Relaxed structures from a DFT study of InMe3 adsorbed on α-cristobalite SiO2(101) with 4.9 F per nm²

They can include metastable forms and reference structures, such as a clean host or a free molecule. Learned potentials proposed many of the starting structures, and made any amorphous part.

A slab (C3F8H17InO56Si32), relaxed in r2SCAN+rVV10 with the first 40 atoms held:
117
Lattice="12.8567 0 0 -2.0524 12.6918 0 0 0 29" pbc="T T F"
H 7.08 2.814 5
H 3.353 5.987 5
H -0.375 9.16 5
H 8.755 12.333 5
H 1.73 0.184 5.474
H 10.859 3.357 5.474
H 7.132 6.53 5.474
H 3.405 9.703 5.474
O 5.86 1.102 6.332
O 2.133 4.275 6.332
O 11.262 7.448 6.332
O 7.535 10.621 6.332
Si 6.589 2.542 6.355
Si 2.862 5.715 6.355
Si -0.866 8.888 6.355
Si 8.264 12.061 6.355
Si 2.254 0.294 6.843
O 9.267 0.518 6.773
Si 11.383 3.467 6.843
O 5.539 3.691 6.773
Si 7.656 6.64 6.843
O 1.812 6.864 6.773
Si 3.929 9.813 6.843
O 10.941 10.037 6.773
O 0 2.816 6.898
O 9.129 5.989 6.898
O 5.402 9.162 6.898
O 1.675 12.335 6.898
Si 5.232 0.017 7.345
O 2.383 1.84 7.29
Si 1.505 3.19 7.345
O 11.512 5.013 7.29
Si 10.634 6.363 7.345
O 7.785 8.186 7.29
Si 6.907 9.536 7.345
O 4.058 11.358 7.29
O 7.806 2.577 7.414
O 4.078 5.75 7.414
O 0.351 8.923 7.414
O 9.48 12.096 7.414
Si 9.105 1.721 7.842
Si 5.376 4.891 7.847
Si 1.649 8.064 7.845
Si 10.778 11.237 7.847
O 10.409 2.674 7.866
O 6.68 5.846 7.865
O 2.953 9.019 7.866
O -0.774 12.192 7.865
O 5.264 0.64 8.838
O 1.534 3.812 8.836
O 10.663 6.994 8.832
O 6.935 10.163 8.835
O 8.903 1.131 9.327
O 5.176 4.297 9.332
O 1.445 7.467 9.328
O 10.574 10.647 9.332
Si 4.693 0.353 10.319
O 0.25 2.086 10.319
Si 0.98 3.527 10.325
O 9.367 5.259 10.286
Si 10.101 6.7 10.316
O 5.635 8.428 10.293
Si 6.377 9.862 10.318
O 1.898 11.611 10.298
O 3.655 1.512 10.735
O -0.07 4.68 10.737
O 9.048 7.847 10.735
O 5.318 11.008 10.737
Si 9.513 1.279 10.816
Si 5.782 4.441 10.826
Si 2.048 7.614 10.822
Si -1.682 10.782 10.829
O 10.981 0.619 10.887
O 7.253 3.785 10.895
O 3.518 6.952 10.895
O -0.209 10.124 10.895
O 2.194 9.168 11.24
Si 12.488 0.983 11.32
O 9.649 2.826 11.255
Si 8.762 4.166 11.305
O 5.918 5.992 11.252
Si 5.028 7.328 11.303
Si 1.299 10.502 11.302
O -1.54 12.331 11.263
O 5.899 0.37 11.395
O 2.194 3.571 11.387
O 11.31 6.731 11.383
O 7.581 9.897 11.388
O 8.519 0.482 11.797
Si 3.496 2.719 11.799
O 4.8 3.657 11.832
Si -0.238 5.889 11.796
O 1.06 6.839 11.827
Si 8.89 9.052 11.802
O 10.196 9.986 11.825
Si 5.171 12.234 11.769
F 8.816 4.78 12.75
F 12.525 1.574 12.775
F 5.071 7.924 12.758
F 1.353 11.085 12.761
F 3.291 2.128 13.235
F -0.438 5.305 13.235
F 8.684 8.453 13.234
F 5.009 11.658 13.234
H 8.293 11.821 13.269
H 7.094 1.877 14.035
H 8.772 2.447 14.134
C 8.386 11.825 14.357
H 9.23 12.468 14.615
C 7.981 1.925 14.674
H 8.601 10.813 14.699
In 6.55 12.607 15.237
H 7.714 2.517 15.551
H 5.395 10.421 16.401
C 5.465 11.463 16.716
H 4.461 11.858 16.867
H 5.993 11.488 17.672

A slab (C3F8H17InO56Si32), relaxed in r2SCAN+rVV10 with the first 40 atoms held:
117
Lattice="12.8567 0 0 -2.0524 12.6918 0 0 0 29" pbc="T T F"
H 7.08 2.814 5
H 3.353 5.987 5
H -0.375 9.16 5
H 8.755 12.333 5
H 1.73 0.184 5.474
H 10.859 3.357 5.474
H 7.132 6.53 5.474
H 3.405 9.703 5.474
O 5.86 1.102 6.332
O 2.133 4.275 6.332
O 11.262 7.448 6.332
O 7.535 10.621 6.332
Si 6.589 2.542 6.355
Si 2.862 5.715 6.355
Si -0.866 8.888 6.355
Si 8.264 12.061 6.355
Si 2.254 0.294 6.843
O 9.267 0.518 6.773
Si 11.383 3.467 6.843
O 5.539 3.691 6.773
Si 7.656 6.64 6.843
O 1.812 6.864 6.773
Si 3.929 9.813 6.843
O 10.941 10.037 6.773
O 0 2.816 6.898
O 9.129 5.989 6.898
O 5.402 9.162 6.898
O 1.675 12.335 6.898
Si 5.232 0.017 7.345
O 2.383 1.84 7.29
Si 1.505 3.19 7.345
O 11.512 5.013 7.29
Si 10.634 6.363 7.345
O 7.785 8.186 7.29
Si 6.907 9.536 7.345
O 4.058 11.358 7.29
O 7.806 2.577 7.414
O 4.078 5.75 7.414
O 0.351 8.923 7.414
O 9.48 12.096 7.414
Si 9.104 1.718 7.845
Si 5.376 4.891 7.844
Si 1.649 8.065 7.845
Si 10.778 11.237 7.845
O 10.407 2.673 7.866
O 6.68 5.847 7.866
O 2.955 9.017 7.865
O -0.775 12.191 7.866
O 5.271 0.656 8.829
O 1.531 3.815 8.835
O 10.667 6.99 8.835
O 6.937 10.157 8.837
O 8.901 1.121 9.329
O 5.168 4.301 9.329
O 1.447 7.48 9.335
O 10.569 10.641 9.329
O 1.923 11.594 10.248
Si 4.702 0.345 10.306
O 0.233 2.097 10.315
Si 0.987 3.527 10.327
O 9.391 5.259 10.311
Si 10.121 6.701 10.325
O 5.675 8.416 10.321
Si 6.394 9.866 10.326
O 3.64 1.478 10.733
O 9.068 7.848 10.745
O 5.333 11.004 10.746
Si 9.507 1.26 10.823
Si 5.784 4.414 10.82
O -0.049 4.686 10.754
Si 2.051 7.633 10.827
Si -1.671 10.787 10.817
O 10.977 0.601 10.89
O 7.267 3.783 10.861
O 3.525 6.975 10.886
O -0.2 10.128 10.87
O -1.53 12.338 11.24
Si 12.486 0.981 11.308
O 9.652 2.81 11.253
Si 8.769 4.152 11.301
O 5.902 5.962 11.276
Si 5.038 7.311 11.3
O 2.198 9.183 11.254
Si 1.306 10.52 11.28
O 5.908 0.367 11.379
O 2.208 3.549 11.379
O 11.333 6.74 11.388
O 7.608 9.911 11.386
O 8.517 0.477 11.823
Si 3.5 2.686 11.802
O 4.83 3.588 11.812
Si -0.217 5.896 11.809
O 1.076 6.85 11.836
Si 8.911 9.06 11.801
O 10.213 10.002 11.831
Si 5.165 12.222 11.795
F 1.334 11.166 12.711
F 12.52 1.551 12.772
F 8.787 4.73 12.763
F 5.082 7.908 12.77
F 3.292 2.084 13.231
H 3.111 5.449 13.171
F 8.697 8.48 13.24
F 4.963 11.641 13.236
F -0.423 5.322 13.25
C 3.353 5.346 14.231
H 1.571 8.579 14.172
H 4.163 4.627 14.347
H 2.885 9.761 14.36
H 2.462 4.95 14.723
C 2.404 8.889 14.804
In 3.852 7.296 15.068
H 6.53 7.304 15.567
H 2.001 9.197 15.771
C 5.677 7.564 16.196
H 5.794 8.593 16.534
H 5.693 6.906 17.066

A slab (C3F8H17InO56Si32), relaxed in r2SCAN+rVV10 with the first 40 atoms held:
117
Lattice="12.8567 0 0 -2.0524 12.6918 0 0 0 29" pbc="T T F"
H 7.08 2.814 5
H 3.353 5.987 5
H -0.375 9.16 5
H 8.755 12.333 5
H 1.73 0.184 5.474
H 10.859 3.357 5.474
H 7.132 6.53 5.474
H 3.405 9.703 5.474
O 5.86 1.102 6.332
O 2.133 4.275 6.332
O 11.262 7.448 6.332
O 7.535 10.621 6.332
Si 6.589 2.542 6.355
Si 2.862 5.715 6.355
Si -0.866 8.888 6.355
Si 8.264 12.061 6.355
Si 2.254 0.294 6.843
O 9.267 0.518 6.773
Si 11.383 3.467 6.843
O 5.539 3.691 6.773
Si 7.656 6.64 6.843
O 1.812 6.864 6.773
Si 3.929 9.813 6.843
O 10.941 10.037 6.773
O 0 2.816 6.898
O 9.129 5.989 6.898
O 5.402 9.162 6.898
O 1.675 12.335 6.898
Si 5.232 0.017 7.345
O 2.383 1.84 7.29
Si 1.505 3.19 7.345
O 11.512 5.013 7.29
Si 10.634 6.363 7.345
O 7.785 8.186 7.29
Si 6.907 9.536 7.345
O 4.058 11.358 7.29
O 7.806 2.577 7.414
O 4.078 5.75 7.414
O 0.351 8.923 7.414
O 9.48 12.096 7.414
Si 9.104 1.718 7.845
Si 5.376 4.892 7.844
Si 1.649 8.065 7.846
Si 10.778 11.237 7.845
O 10.407 2.673 7.866
O 6.68 5.847 7.866
O 2.955 9.018 7.865
O -0.775 12.191 7.865
O 5.27 0.655 8.829
O 1.532 3.815 8.835
O 10.667 6.991 8.835
O 6.938 10.159 8.836
O 8.902 1.122 9.329
O 5.169 4.301 9.329
O 1.448 7.48 9.335
O 10.57 10.641 9.329
Si 4.703 0.348 10.308
O 0.236 2.098 10.317
Si 0.989 3.529 10.328
O 9.392 5.26 10.312
Si 10.122 6.702 10.325
O 5.673 8.419 10.317
Si 6.394 9.868 10.325
O 1.922 11.597 10.254
O 3.642 1.482 10.734
O 9.068 7.849 10.744
O 5.333 11.007 10.744
Si 9.508 1.261 10.822
Si 5.785 4.416 10.819
O -0.049 4.688 10.752
Si 2.053 7.634 10.828
Si -1.671 10.787 10.818
O 10.979 0.602 10.889
O 7.268 3.784 10.86
O 3.526 6.975 10.889
O -0.2 10.128 10.871
O -1.53 12.339 11.24
Si 12.487 0.982 11.308
O 9.654 2.812 11.252
Si 8.77 4.152 11.301
O 5.906 5.966 11.272
Si 5.04 7.314 11.297
O 2.199 9.184 11.254
Si 1.306 10.521 11.283
O 5.91 0.371 11.379
O 2.21 3.554 11.379
O 11.334 6.742 11.387
O 7.606 9.911 11.386
O 8.519 0.478 11.823
Si 3.502 2.69 11.802
O 4.832 3.593 11.812
Si -0.216 5.898 11.808
O 1.077 6.851 11.836
Si 8.91 9.061 11.801
O 10.211 10.003 11.831
Si 5.167 12.224 11.794
F 1.334 11.161 12.716
F 12.52 1.551 12.773
F 8.787 4.73 12.763
F 5.09 7.913 12.766
F 3.293 2.089 13.231
F -0.423 5.322 13.249
H 3.12 5.452 13.2
F 8.697 8.48 13.24
F 4.964 11.642 13.235
H 1.599 8.574 14.199
H 4.22 4.645 14.343
C 3.397 5.354 14.252
H 2.906 9.767 14.375
H 2.528 4.945 14.774
C 2.435 8.891 14.825
In 3.895 7.308 15.078
H 6.579 7.418 15.514
H 2.038 9.198 15.794
C 5.733 7.585 16.184
H 5.809 8.589 16.598
H 5.806 6.862 16.998

A slab (C3F8H17InO56Si32), relaxed in r2SCAN+rVV10 with the first 40 atoms held:
117
Lattice="12.8567 0 0 -2.0524 12.6918 0 0 0 29" pbc="T T F"
H 7.08 2.814 5
H 3.353 5.987 5
H -0.375 9.16 5
H 8.755 12.333 5
H 1.73 0.184 5.474
H 10.859 3.357 5.474
H 7.132 6.53 5.474
H 3.405 9.703 5.474
O 5.86 1.102 6.332
O 2.133 4.275 6.332
O 11.262 7.448 6.332
O 7.535 10.621 6.332
Si 6.589 2.542 6.355
Si 2.862 5.715 6.355
Si -0.866 8.888 6.355
Si 8.264 12.061 6.355
Si 2.254 0.294 6.843
O 9.267 0.518 6.773
Si 11.383 3.467 6.843
O 5.539 3.691 6.773
Si 7.656 6.64 6.843
O 1.812 6.864 6.773
Si 3.929 9.813 6.843
O 10.941 10.037 6.773
O 0 2.816 6.898
O 9.129 5.989 6.898
O 5.402 9.162 6.898
O 1.675 12.335 6.898
Si 5.232 0.017 7.345
O 2.383 1.84 7.29
Si 1.505 3.19 7.345
O 11.512 5.013 7.29
Si 10.634 6.363 7.345
O 7.785 8.186 7.29
Si 6.907 9.536 7.345
O 4.058 11.358 7.29
O 7.806 2.577 7.414
O 4.078 5.75 7.414
O 0.351 8.923 7.414
O 9.48 12.096 7.414
Si 9.104 1.718 7.845
Si 5.376 4.891 7.846
Si 1.649 8.065 7.844
Si 10.778 11.237 7.845
O 10.407 2.673 7.866
O 6.679 5.847 7.866
O 2.954 9.018 7.866
O -0.774 12.192 7.865
O 5.266 0.644 8.834
O 1.533 3.817 8.834
O 10.666 6.992 8.834
O 6.944 10.171 8.831
O 8.9 1.121 9.329
O 5.176 4.301 9.333
O 1.441 7.474 9.329
O 10.578 10.641 9.33
Si 4.708 0.361 10.321
O 0.24 2.1 10.316
Si 0.986 3.534 10.326
O 9.383 5.264 10.308
Si 10.117 6.704 10.323
O 5.656 8.435 10.283
Si 6.389 9.879 10.315
O 1.913 11.618 10.306
O 3.663 1.515 10.735
O -0.056 4.691 10.746
O 9.065 7.854 10.74
O 5.333 11.021 10.737
Si 9.511 1.264 10.82
Si 5.786 4.435 10.825
Si 2.05 7.625 10.818
Si -1.671 10.789 10.822
O 10.983 0.606 10.882
O 7.263 3.792 10.884
O 3.525 6.967 10.868
O -0.199 10.13 10.891
O 9.654 2.816 11.244
O 2.204 9.176 11.24
O -1.528 12.341 11.242
Si 12.489 0.985 11.307
Si 8.772 4.157 11.305
O 5.917 5.991 11.255
Si 5.035 7.329 11.268
Si 1.308 10.51 11.306
O 5.922 0.389 11.384
O 2.204 3.566 11.381
O 11.329 6.744 11.385
O 7.594 9.907 11.384
O 8.53 0.481 11.826
Si 3.503 2.717 11.805
O 4.817 3.644 11.832
Si -0.222 5.899 11.805
O 1.072 6.853 11.831
Si 8.903 9.063 11.798
O 10.202 10.01 11.829
Si 5.174 12.232 11.796
F 5.079 7.946 12.73
F 12.518 1.554 12.771
F 8.812 4.734 12.766
F 1.35 11.083 12.768
F 3.297 2.108 13.232
F -0.432 5.321 13.244
H 3.216 5.537 13.185
F 8.693 8.483 13.238
F 4.971 11.643 13.233
C 3.186 5.501 14.277
H 6.969 5.82 14.439
H 3.463 4.492 14.587
H 2.157 5.693 14.582
H 3.102 9.271 14.987
In 4.573 6.966 15.115
C 6.637 6.344 15.338
H 7.301 7.191 15.51
C 3.821 8.903 15.722
H 4.63 9.628 15.812
H 6.735 5.652 16.176
H 3.31 8.836 16.683

The free adsorbate (C3H9In), relaxed in r2SCAN+rVV10:
13
C3H9In
In -0.001 -0.004 0.001
C -0.677 1.977 -0.568
H 0.082 2.519 -1.129
H -0.95 2.556 0.314
H -1.569 1.89 -1.192
C -1.127 -1.159 1.451
H -1.249 -2.187 1.11
H -2.11 -0.727 1.639
H -0.578 -1.189 2.394
C 1.804 -0.821 -0.882
H 1.713 -0.834 -1.97
H 2.657 -0.187 -0.634
H 2.007 -1.833 -0.535
